Relaxed point defects in TeS2 (R-3m)

Each is one defect in a periodic cell, named by the atoms that it adds and removes. Nearby atoms may have rearranged, and its site needn't be the most stable one. Unless it was free, the lattice is the bulk crystal's, which may come from another functional.

One interstitial B atom (BS32Te16, charge +2, atomic moments summing to 0.7 μB), loosely relaxed in r2SCAN+rVV10:
49
Lattice="7.5889 -4.3814 -6.0011 0 8.7629 -6.0011 7.5889 4.3814 6.0011" pbc="T T T"
Te 7.552 4.414 -11.816
S 7.287 4.423 -7.698
S 5.52 7.577 -7.565
Te 5.624 5.49 -6.271
Te 9.359 -0.985 -6.154
Te 7.469 2.266 -6.061
Te 9.536 5.383 -6.019
Te 1.966 5.46 -5.99
Te 7.665 8.707 -5.891
Te 3.795 8.788 -5.884
S 9.335 3.38 -4.604
S 13.249 3.443 -4.626
S 11.349 6.356 -4.637
S 14.909 6.519 -4.553
S 7.835 6.563 -4.583
S 9.511 9.676 -4.617
S 7.763 0.136 -4.542
S 5.8 3.111 -4.52
S 5.648 -3.154 -4.43
S 11.384 -0.055 -4.395
S 3.88 0.03 -4.448
S 3.508 6.463 -4.446
S 9.705 -2.925 -4.263
B 11.125 -1.802 -3.564
S 5.157 10.431 -3.644
S 10.14 -1.242 -1.953
S 1.95 5.381 -1.771
S 3.782 8.398 -1.801
S 7.542 8.471 -1.66
S 11.62 2.103 -1.641
S 5.59 5.214 -1.562
S 13.055 5.465 -1.603
S 11.357 8.82 -1.584
S 0.059 2.215 -1.512
S 7.56 2.279 -1.48
S 9.46 5.436 -1.537
S 2.022 -0.786 -1.37
S 4.061 2.039 -1.43
Te 3.75 6.476 -0.391
Te 11.55 0.021 -0.262
Te 5.706 9.696 -0.142
Te 13.209 3.247 0.012
Te 9.308 3.283 -0.04
Te 11.447 6.395 0.012
Te 7.652 6.628 -0.044
Te 5.647 3.262 0.176
S 9.32 7.795 1.494
S 7.839 4.267 1.623
S 6.107 3.561 4.445

One interstitial Fe atom (FeS32Te16, charge +2, atomic moments summing to 3.7 μB), loosely relaxed in r2SCAN+rVV10:
49
Lattice="7.5889 -4.3814 -6.0011 0 8.7629 -6.0011 7.5889 4.3814 6.0011" pbc="T T T"
S 7.605 2.191 -10.462
S 3.913 4.472 -7.561
S 7.446 4.529 -7.571
S 7.593 -2.164 -7.499
S 5.628 7.635 -7.505
Te 5.672 5.516 -6.184
Te 9.466 -0.99 -5.958
Te 3.829 2.159 -5.978
Te 0.009 8.738 -5.975
Te 7.524 2.184 -5.925
Te 9.455 5.463 -5.917
Te 1.957 5.551 -5.942
Te 7.751 8.739 -5.858
S 5.682 3.11 -4.471
S 1.973 3.382 -4.483
S 9.328 3.376 -4.455
S 11.375 6.536 -4.494
S 13.242 9.676 -4.537
S 9.502 9.8 -4.491
S 7.718 0.148 -4.449
S 11.297 0.169 -4.432
S 13.283 3.399 -4.413
S 3.577 6.63 -4.436
S 7.793 6.666 -4.449
S 9.627 -3.085 -4.264
Fe 3.868 10.708 -2.835
S 9.694 -1.211 -1.786
S 11.612 2.136 -1.616
S 7.516 8.594 -1.562
S 3.824 8.789 -1.589
S 1.927 -0.969 -1.515
S 3.866 2.159 -1.541
S 7.432 2.231 -1.52
S 13.241 5.326 -1.549
S 2.024 5.439 -1.537
S 5.647 5.486 -1.544
S 9.348 5.485 -1.537
Te 11.461 -0.037 -0.107
Te 5.718 3.217 -0.106
Te 13.249 3.215 -0.132
Te 3.759 0.014 -0.006
Te 9.398 3.395 0.034
Te 3.803 6.439 -0.034
Te 7.628 6.652 -0.046
Te 5.723 9.726 0.096
S 7.711 4.245 1.548
S 11.248 4.463 1.502
S 5.526 1.234 1.67
S 5.525 3.208 4.272

One interstitial Fe atom (FeS32Te16, charge +4, atomic moments summing to 3.7 μB), loosely relaxed in r2SCAN+rVV10:
49
Lattice="7.5889 -4.3814 -6.0011 0 8.7629 -6.0011 7.5889 4.3814 6.0011" pbc="T T T"
Te 7.485 4.288 -11.791
S 7.583 2.266 -10.464
S 5.781 5.287 -10.413
S 7.576 -1.993 -7.53
S 3.934 4.405 -7.518
S 7.508 4.518 -7.506
Te 9.434 -1.009 -6.117
Te 5.777 5.404 -6.05
Te 2.056 5.584 -5.994
Te 11.42 8.738 -6.031
Te 7.611 2.23 -5.835
Te 9.465 5.487 -5.769
S 13.28 3.385 -4.48
S 7.76 0.182 -4.422
S 5.915 3.267 -4.436
S 9.458 3.339 -4.438
S 11.331 6.533 -4.392
S 3.612 6.575 -4.427
S 7.759 6.602 -4.418
S 5.628 9.905 -4.368
S 2.163 9.942 -4.317
Fe 3.871 10.802 -2.927
S 9.764 -1.077 -1.673
S 3.721 2.087 -1.594
S 7.418 2.068 -1.602
S 2.064 5.336 -1.632
S 5.662 5.316 -1.618
S 3.884 8.886 -1.642
S 2.026 -1.069 -1.514
S 5.766 -1.095 -1.548
S 11.656 2.092 -1.529
S 13.111 5.352 -1.506
S 9.552 5.685 -1.52
S 7.435 8.626 -1.536
Te 3.902 6.338 -0.186
Te 7.527 0.001 -0.135
Te 5.737 3.211 -0.102
Te 13.287 3.287 -0.086
Te 3.733 0.006 -0.049
Te 11.328 6.492 -0.012
Te 7.703 6.717 0.037
Te 5.656 9.714 0.015
Te 9.457 3.272 0.145
S 9.538 1.164 1.485
S 11.168 4.377 1.55
S 3.927 4.507 1.5
S 7.632 4.15 1.552
S 9.378 7.724 1.556
S 5.558 3.233 4.341

One interstitial Fe atom (FeS32Te16, atomic moments summing to 3.6 μB), loosely relaxed in r2SCAN+rVV10:
49
Lattice="7.5889 -4.3814 -6.0011 0 8.7629 -6.0011 7.5889 4.3814 6.0011" pbc="T T T"
Fe 11.356 6.345 -8.836
S 5.834 1.138 -7.556
S 7.567 4.27 -7.591
S 3.772 4.545 -7.555
Te 7.547 2.26 -6.193
Te 5.565 5.53 -5.991
Te 3.845 2.12 -5.896
Te 9.538 5.329 -5.869
Te 15.055 8.708 -5.907
Te 5.831 -1.094 -5.835
Te 7.71 8.6 -5.713
S 5.535 3.34 -4.467
S 11.46 6.439 -4.502
S 14.943 6.614 -4.502
S 3.958 6.705 -4.463
S 9.595 9.623 -4.505
S 5.711 -3.17 -4.403
S 7.522 -0.097 -4.423
S 3.969 0.115 -4.426
S 11.417 0.213 -4.444
S 9.486 3.413 -4.439
S 7.688 6.567 -4.351
S 9.642 -3.031 -4.287
S 9.774 -1.094 -1.783
S 3.802 2.234 -1.558
S 11.184 2.153 -1.597
S 5.519 5.48 -1.604
S 1.906 5.608 -1.602
S 3.71 8.793 -1.631
S 7.797 8.817 -1.626
S 9.417 11.954 -1.573
S 5.583 -1.045 -1.473
S 0.171 2.18 -1.453
S 7.57 2.258 -1.475
S 9.514 5.267 -1.53
Te 11.358 0.013 -0.23
Te 9.432 9.897 -0.249
Te 9.427 3.243 -0.144
Te 3.78 6.431 -0.089
Te 3.87 0.001 -0.005
Te 1.893 3.186 0.028
Te 5.643 3.352 -0.04
Te 5.692 9.798 0.038
Te 7.661 6.545 0.129
S 9.497 7.478 1.548
S 5.402 1.302 1.649
S 7.509 4.53 1.565
S 5.88 7.755 1.568
S 5.457 3.153 4.147

One interstitial Fe atom (FeS32Te16, charge -2, atomic moments summing to 1.9 μB), loosely relaxed in r2SCAN+rVV10:
49
Lattice="7.5889 -4.3814 -6.0011 0 8.7629 -6.0011 7.5889 4.3814 6.0011" pbc="T T T"
Te 7.56 4.385 -11.965
Fe 11.364 6.575 -8.982
S 9.48 6.973 -7.863
S 5.894 7.3 -7.774
S 4.005 4.275 -7.58
S 7.76 3.965 -7.536
Te 5.718 5.493 -6.253
Te 11.353 2.267 -5.951
Te 9.578 5.337 -6.03
Te 3.985 8.751 -5.964
Te 9.394 -1.25 -5.899
Te 7.632 2.116 -5.89
Te 3.834 2.243 -5.895
Te 7.66 8.799 -5.949
Te 1.938 5.552 -5.838
S 13.141 3.635 -4.679
S 7.944 6.524 -4.648
S 11.338 6.575 -4.616
S 13.016 9.57 -4.632
S 4.213 6.615 -4.509
S 7.426 -0.348 -4.448
S 5.699 3.093 -4.421
S 2.1 3.452 -4.428
S 9.4 3.026 -4.308
S 0.46 6.583 -4.26
S 10.812 -0.345 -4.155
S 2.489 9.573 -4.241
S 4.42 9.134 -1.887
S 12.719 -0.811 -1.806
S 14.743 2.073 -1.667
S 5.831 5.841 -1.719
S 10.989 2.254 -1.519
S 13.307 5.304 -1.535
S 9.364 5.482 -1.542
S 7.772 9.161 -1.532
S 3.792 2.226 -1.429
S 7.247 2.245 -1.354
S 2.079 -0.797 -1.339
S 1.978 5.169 -1.33
Te 7.527 6.565 -0.191
Te 11.193 0.031 -0.078
Te 13.283 3.257 -0.135
Te 5.819 10.054 -0.127
Te 5.587 3.42 0.021
Te 9.467 3.38 0.14
S 7.377 4.755 1.511
S 11.159 4.43 1.631
S 9.271 1.251 1.657
S 5.644 1.758 1.793

One interstitial Fe atom (FeS32Te16, charge -1, atomic moments summing to 1.3 μB), loosely relaxed in r2SCAN+rVV10:
49
Lattice="7.5889 -4.3814 -6.0011 0 8.7629 -6.0011 7.5889 4.3814 6.0011" pbc="T T T"
Fe 11.3 6.607 -8.909
S 9.557 7.357 -7.743
S 7.681 4.081 -7.571
S 3.937 4.423 -7.579
S 5.817 7.467 -7.602
S 5.877 1.015 -7.518
S 9.472 0.947 -7.403
Te 5.621 5.487 -6.21
Te 7.613 2.147 -6.072
Te 3.82 8.781 -5.953
Te 11.304 8.752 -6.001
Te 9.419 -1.176 -5.895
Te 11.402 2.305 -5.934
Te 9.573 5.437 -5.884
Te 1.902 5.583 -5.897
Te 7.681 8.66 -5.783
Te 3.786 2.267 -5.749
S 13.132 9.692 -4.552
S 7.527 -0.321 -4.471
S 7.872 6.461 -4.452
S 3.992 6.63 -4.48
S 11.351 6.58 -4.507
S 3.632 0.142 -4.376
S 5.592 3.155 -4.412
S 9.679 3.302 -4.384
S 2.015 3.428 -4.418
S 0.318 6.615 -4.361
S 9.497 9.707 -4.381
S 11.013 -0.295 -4.278
S 2.258 9.788 -4.251
S 12.946 -1.064 -1.829
S 4.159 9.091 -1.814
S 14.766 2.093 -1.668
S 5.81 5.7 -1.741
S 9.377 5.249 -1.558
S 7.681 9.147 -1.629
S 3.855 2.171 -1.525
S 11.089 2.215 -1.521
S 1.978 -0.892 -1.443
S 7.409 2.119 -1.373
Te 7.479 6.469 -0.216
Te 5.834 9.955 -0.197
Te 5.611 3.257 -0.069
Te 13.303 3.252 -0.118
Te 15.122 0.033 -0.001
Te 9.463 3.385 0.045
S 5.671 7.859 1.342
S 7.444 4.688 1.482
S 5.537 1.547 1.709

One interstitial Fe atom (FeS32Te16, charge +1, atomic moments summing to 3 μB), loosely relaxed in r2SCAN+rVV10:
49
Lattice="7.5889 -4.3814 -6.0011 0 8.7629 -6.0011 7.5889 4.3814 6.0011" pbc="T T T"
S 7.359 4.416 -7.528
S 3.804 4.523 -7.505
S 5.694 7.566 -7.49
Te 5.667 5.526 -6.126
Te 7.455 2.209 -5.953
Te 1.942 5.558 -6.048
Te 3.79 2.059 -5.902
Te 3.778 8.731 -5.925
Te 15.059 8.678 -5.858
Te 9.529 5.395 -5.816
Te 13.247 5.371 -5.833
Te 7.755 8.689 -5.826
S 7.634 0.021 -4.49
S 11.289 0.145 -4.522
S 13.304 9.819 -4.509
S 9.513 9.85 -4.498
S 5.684 3.093 -4.436
S 1.922 3.152 -4.407
S 9.326 3.407 -4.421
S 13.4 3.418 -4.402
S 11.37 6.4 -4.43
S 7.798 6.683 -4.395
S 15.022 6.676 -4.404
S 3.718 6.832 -4.402
S 9.684 -3.056 -4.341
Fe 3.807 10.703 -2.817
S 9.744 -1.084 -1.816
S 11.546 2.103 -1.66
S 3.872 2.297 -1.626
S 2.008 5.518 -1.614
S 5.586 5.525 -1.624
S 3.809 8.822 -1.57
S 0.005 2.241 -1.539
S 7.46 2.236 -1.541
S 13.272 5.401 -1.537
S 9.441 5.465 -1.513
S 7.758 8.715 -1.488
S 9.463 11.899 -1.519
Te 11.424 0.056 -0.317
Te 5.658 3.243 -0.191
Te 3.802 6.382 -0.157
Te 13.375 3.236 -0.08
Te 1.895 3.335 -0.065
Te 9.359 3.339 0.043
Te 7.739 6.637 0.058
S 11.326 4.407 1.544
S 5.457 1.26 1.611
S 7.729 4.307 1.561
S 5.484 3.237 4.179

One interstitial Fe atom (FeS32Te16, charge +3, atomic moments summing to 4.5 μB), loosely relaxed in r2SCAN+rVV10:
49
Lattice="7.5889 -4.3814 -6.0011 0 8.7629 -6.0011 7.5889 4.3814 6.0011" pbc="T T T"
Fe 11.357 6.435 -8.913
S 3.971 4.412 -7.568
S 11.314 4.471 -7.602
S 7.53 4.578 -7.557
S 5.641 7.61 -7.504
Te 5.692 5.497 -6.178
Te 9.497 -0.985 -6.033
Te 3.856 2.163 -6.012
Te 1.911 5.537 -5.962
Te 11.477 8.725 -6.027
Te 7.539 2.17 -5.919
Te 13.293 5.369 -5.871
Te 9.474 5.455 -5.908
Te 7.715 8.74 -5.778
S 7.726 0.15 -4.473
S 5.728 3.105 -4.48
S 9.363 3.345 -4.466
S 1.938 3.402 -4.488
S 3.559 6.631 -4.479
S 13.294 9.73 -4.519
S 11.296 0.1 -4.448
S 13.235 3.388 -4.415
S 11.433 6.567 -4.43
S 7.764 6.695 -4.405
S 9.453 9.818 -4.436
S 9.644 -3.16 -4.347
S 5.501 9.908 -4.308
S 13.072 -1.148 -1.691
S 9.666 -1.151 -1.643
S 11.592 2.117 -1.579
S 3.875 2.183 -1.575
S 2.041 5.39 -1.575
S 13.207 5.352 -1.553
S 1.919 -0.948 -1.54
S 7.454 2.241 -1.529
S 5.656 5.434 -1.539
S 9.37 5.491 -1.524
S 7.483 8.582 -1.54
Te 5.739 3.239 -0.142
Te 13.193 3.241 -0.095
Te 3.806 6.448 -0.05
Te 3.78 -0.008 -0.038
Te 9.404 3.381 0.038
Te 7.664 6.654 -0.017
S 7.717 4.24 1.55
S 11.292 4.409 1.505
S 7.606 10.907 1.506
S 7.603 6.556 4.47
Te 7.599 4.448 5.939

One interstitial Ni atom (NiS32Te16, charge +2, atomic moments summing to 1.8 μB), loosely relaxed in r2SCAN+rVV10:
49
Lattice="7.5889 -4.3814 -6.0011 0 8.7629 -6.0011 7.5889 4.3814 6.0011" pbc="T T T"
Te 7.532 4.394 -11.893
S 5.815 5.467 -10.459
S 7.53 2.289 -10.39
S 7.774 4.454 -7.592
S 11.315 4.576 -7.643
Te 9.477 5.331 -6.102
Te 5.669 5.576 -5.954
Te 11.38 8.694 -6.044
Te 5.693 -0.985 -5.943
Te 7.574 2.261 -5.931
Te 7.619 8.788 -5.858
Te 13.288 5.486 -5.737
S 7.551 0.075 -4.515
S 5.858 3.289 -4.478
S 9.383 3.252 -4.546
S 3.892 6.443 -4.493
S 9.5 -3.135 -4.436
S 3.973 -0.052 -4.443
S 13.374 3.408 -4.406
S 11.547 6.541 -4.388
S 7.413 6.65 -4.449
S 9.302 9.681 -4.406
Ni 3.765 10.898 -3.004
S 3.709 2.004 -1.653
S 2.087 5.401 -1.706
S 5.563 -1.11 -1.591
S 9.692 -1.136 -1.648
S 13.069 -1.004 -1.606
S 0.138 2.147 -1.585
S 5.641 5.443 -1.6
S 13.117 5.455 -1.561
S 11.258 8.632 -1.576
S 9.539 11.974 -1.597
S 11.225 2.12 -1.518
S 7.697 2.223 -1.484
S 9.56 5.336 -1.496
S 7.678 8.647 -1.529
Te 3.753 -0.089 -0.25
Te 3.798 6.301 -0.309
Te 1.899 3.112 -0.208
Te 11.401 6.468 -0.069
Te 9.537 9.73 -0.085
Te 9.476 3.206 -0.046
Te 7.593 6.713 0.083
Te 5.793 3.324 0.176
S 9.382 7.669 1.55
S 3.888 4.344 1.567
S 7.448 4.353 1.63
S 5.598 1.268 1.675

One interstitial Ni atom (NiS32Te16, charge +4), loosely relaxed in r2SCAN+rVV10:
49
Lattice="7.5889 -4.3814 -6.0011 0 8.7629 -6.0011 7.5889 4.3814 6.0011" pbc="T T T"
S 9.632 5.518 -10.179
Ni 11.367 6.563 -8.998
S 3.93 4.429 -7.554
S 7.435 4.638 -7.641
Te 5.726 5.471 -6.103
Te 9.424 5.553 -6.118
Te 7.529 2.116 -6.001
Te 3.795 2.233 -6.004
Te 1.935 5.509 -6.004
Te 9.479 -1.031 -5.9
Te 11.347 2.276 -5.904
Te 3.717 8.754 -5.905
S 9.494 3.503 -4.559
S 15.071 6.504 -4.578
S 11.357 6.607 -4.648
S 5.695 3.187 -4.512
S 2.008 3.424 -4.504
S 13.099 3.53 -4.513
S 7.799 6.613 -4.539
S 13.219 9.698 -4.523
S 7.718 0.279 -4.399
S 3.483 6.582 -4.44
S 5.479 9.853 -4.179
S 11.39 -0.243 -4.122
S 3.743 8.984 -1.857
S 9.643 -1.126 -1.838
S 11.686 2.252 -1.604
S 7.421 8.504 -1.616
S 5.64 -1.053 -1.462
S 1.904 -0.911 -1.501
S 7.348 2.175 -1.485
S 1.98 5.281 -1.456
S 13.311 5.346 -1.525
S 9.317 5.562 -1.53
S 0.084 2.227 -1.436
S 3.791 2.25 -1.381
S 5.683 5.327 -1.388
Te 11.429 0.058 -0.079
Te 7.61 6.604 -0.06
Te 5.688 9.83 -0.116
Te 7.575 0.018 -0.014
Te 13.212 3.272 -0.021
Te 5.716 3.241 0.088
Te 9.448 3.343 0.056
S 9.521 1.074 1.446
S 11.234 4.401 1.525
S 7.737 4.161 1.599
S 5.528 3.213 4.166
Te 7.589 4.392 5.971

One interstitial Ni atom (NiS32Te16), loosely relaxed in r2SCAN+rVV10:
49
Lattice="7.5889 -4.3814 -6.0011 0 8.7629 -6.0011 7.5889 4.3814 6.0011" pbc="T T T"
S 9.634 7.415 -7.804
S 7.667 4.439 -7.658
S 13.03 7.511 -7.688
S 11.216 4.379 -7.638
Te 9.417 5.406 -6.254
Te 7.624 2.137 -6.034
Te 11.377 2.244 -5.966
Te 2.033 5.373 -5.96
Te 5.711 5.666 -5.984
Te 11.448 8.658 -5.986
Te 15.154 8.735 -5.968
Te 3.871 2.222 -5.919
Te 13.292 5.468 -5.864
S 7.617 0.095 -4.52
S 5.759 3.242 -4.488
S 9.443 3.213 -4.527
S 7.463 6.622 -4.483
S 11.434 6.648 -4.491
S 9.441 9.787 -4.478
S 13.172 9.751 -4.504
S 3.949 0.091 -4.442
S 2.129 3.313 -4.41
S 13.093 3.376 -4.4
S 3.892 6.52 -4.438
S 14.969 6.571 -4.43
S 9.736 -3.11 -4.317
Ni 11.371 -2.166 -2.985
S 11.344 2.297 -1.559
S 1.949 5.396 -1.629
S 13.269 5.358 -1.574
S 5.711 -1.072 -1.535
S 3.723 2.095 -1.549
S 0.133 2.151 -1.546
S 7.773 2.166 -1.546
S 9.35 5.457 -1.525
S 5.806 5.577 -1.497
S 7.643 8.656 -1.495
S 11.254 8.818 -1.54
S 1.909 -1.016 -1.436
Te 1.866 3.298 -0.162
Te 9.452 3.172 -0.066
Te 7.597 6.545 -0.09
Te 7.618 0.01 0.013
Te 3.724 0.135 0.007
Te 13.196 3.37 -0.031
Te 5.725 3.358 0.221
S 7.506 4.288 1.604
S 3.95 4.36 1.628
S 5.501 1.366 1.796

One interstitial Ni atom (NiS32Te16, charge -1, atomic moments summing to 0.6 μB), loosely relaxed in r2SCAN+rVV10:
49
Lattice="7.5889 -4.3814 -6.0011 0 8.7629 -6.0011 7.5889 4.3814 6.0011" pbc="T T T"
Ni 11.373 6.569 -8.994
S 7.69 4.438 -7.697
S 11.256 4.576 -7.743
S 13.035 7.537 -7.651
Te 9.438 5.449 -6.35
Te 7.679 2.153 -6.01
Te 11.401 2.242 -5.955
Te 2.026 5.343 -5.995
Te 5.726 5.657 -5.973
Te 15.147 8.739 -5.968
Te 3.868 2.221 -5.918
Te 13.288 5.495 -5.87
Te 11.449 8.687 -5.943
S 7.624 0.127 -4.497
S 9.439 3.235 -4.545
S 5.745 3.276 -4.49
S 3.878 6.494 -4.465
S 7.409 6.606 -4.472
S 11.459 6.651 -4.469
S 13.196 9.766 -4.486
S 3.972 0.122 -4.43
S 2.133 3.32 -4.417
S 13.101 3.378 -4.409
S 14.991 6.575 -4.44
S 9.457 9.796 -4.447
S 5.484 10.06 -4.192
S 9.66 -1.294 -1.821
S 5.703 -1.067 -1.56
S 3.687 2.099 -1.57
S 1.95 5.401 -1.589
S 13.261 5.359 -1.582
S 11.228 8.792 -1.555
S 1.917 -1.042 -1.484
S 0.107 2.163 -1.536
S 7.823 2.173 -1.537
S 11.342 2.335 -1.546
S 9.322 5.435 -1.513
S 5.801 5.549 -1.469
S 7.638 8.617 -1.523
Te 3.712 0.095 -0.064
Te 9.454 3.175 -0.058
Te 1.868 3.254 -0.132
Te 7.563 6.542 -0.102
Te 7.611 0.019 0.016
Te 13.207 3.418 -0.035
Te 5.714 3.303 0.322
S 2.131 1.235 1.647
S 7.478 4.291 1.644
S 3.911 4.169 1.725

One interstitial Ni atom (NiS32Te16, charge +1, atomic moments summing to 1 μB), loosely relaxed in r2SCAN+rVV10:
49
Lattice="7.5889 -4.3814 -6.0011 0 8.7629 -6.0011 7.5889 4.3814 6.0011" pbc="T T T"
S 9.662 7.475 -7.748
S 7.724 4.357 -7.597
Te 9.48 5.336 -6.158
Te 11.394 8.656 -6.071
Te 7.561 2.277 -5.977
Te 5.69 -1.051 -5.939
Te 13.3 5.484 -5.87
Te 5.665 5.591 -5.901
Te 7.622 8.773 -5.936
S 3.966 -0.083 -4.483
S 7.48 -0.027 -4.5
S 9.384 3.232 -4.547
S 5.831 3.309 -4.484
S 7.496 6.619 -4.495
S 11.502 6.588 -4.476
S 15.035 6.596 -4.478
S 9.421 9.668 -4.499
S 13.355 3.335 -4.434
S 3.956 6.502 -4.416
S 9.637 -3.086 -4.3
Ni 3.785 10.91 -3.005
S 3.677 8.806 -1.683
S 11.208 2.117 -1.595
S 2.048 5.41 -1.641
S 13.118 5.514 -1.572
S 1.965 -1.092 -1.495
S 5.573 -1.034 -1.492
S 0.215 2.141 -1.544
S 3.751 2.067 -1.52
S 7.66 2.236 -1.497
S 9.573 5.348 -1.537
S 5.62 5.448 -1.543
S 11.232 8.66 -1.549
S 7.699 8.779 -1.504
Te 3.756 6.392 -0.204
Te 1.905 3.175 -0.091
Te 9.532 3.182 -0.133
Te 11.388 6.478 -0.099
Te 3.792 0.001 -0.035
Te 9.499 9.72 -0.043
Te 7.569 6.634 0.133
Te 5.763 3.37 0.156
S 13.3 1.078 1.458
S 3.902 4.424 1.595
S 7.476 4.461 1.613
S 9.358 7.666 1.573
S 5.583 1.325 1.772
S 5.459 3.159 4.272
Te 7.607 4.371 5.983

One interstitial Ni atom (NiS32Te16, charge +3, atomic moments summing to 2.5 μB), loosely relaxed in r2SCAN+rVV10:
49
Lattice="7.5889 -4.3814 -6.0011 0 8.7629 -6.0011 7.5889 4.3814 6.0011" pbc="T T T"
Te 7.546 4.389 -11.949
S 7.749 4.27 -7.576
Te 7.562 2.349 -5.99
Te 9.568 5.319 -6.035
Te 5.768 -1.054 -5.875
Te 5.651 5.563 -5.925
Te 7.645 8.735 -5.863
Te 13.309 5.488 -5.831
S 5.812 -3.244 -4.488
S 7.57 -0.14 -4.463
S 11.401 0.005 -4.478
S 9.488 3.368 -4.53
S 13.359 3.391 -4.472
S 7.483 6.668 -4.465
S 9.548 -3.155 -4.362
S 4.037 -0.069 -4.443
S 5.876 3.345 -4.442
S 3.964 6.486 -4.443
S 11.445 6.475 -4.443
S 15.029 6.64 -4.396
S 9.329 9.671 -4.447
Ni 3.798 10.854 -3.002
S 9.691 -1.086 -1.697
S 13.047 -1.018 -1.678
S 1.989 5.372 -1.69
S 3.772 8.944 -1.651
S 3.794 1.976 -1.591
S 0.17 2.065 -1.553
S 5.574 5.343 -1.64
S 5.543 -1.099 -1.543
S 11.185 2.117 -1.548
S 7.681 2.309 -1.513
S 9.668 5.342 -1.512
S 13.202 5.623 -1.517
S 11.203 8.668 -1.527
S 7.668 8.871 -1.531
S 9.524 11.945 -1.529
Te 3.737 6.256 -0.303
Te 3.818 -0.07 -0.132
Te 11.338 -0.057 -0.123
Te 1.854 3.144 -0.088
Te 9.513 3.247 -0.1
Te 9.449 9.766 -0.076
Te 5.738 3.314 -0.001
Te 11.424 6.489 -0.032
Te 7.585 6.636 0.154
S 5.548 1.219 1.644
S 7.403 4.509 1.566
S 9.297 7.59 1.588
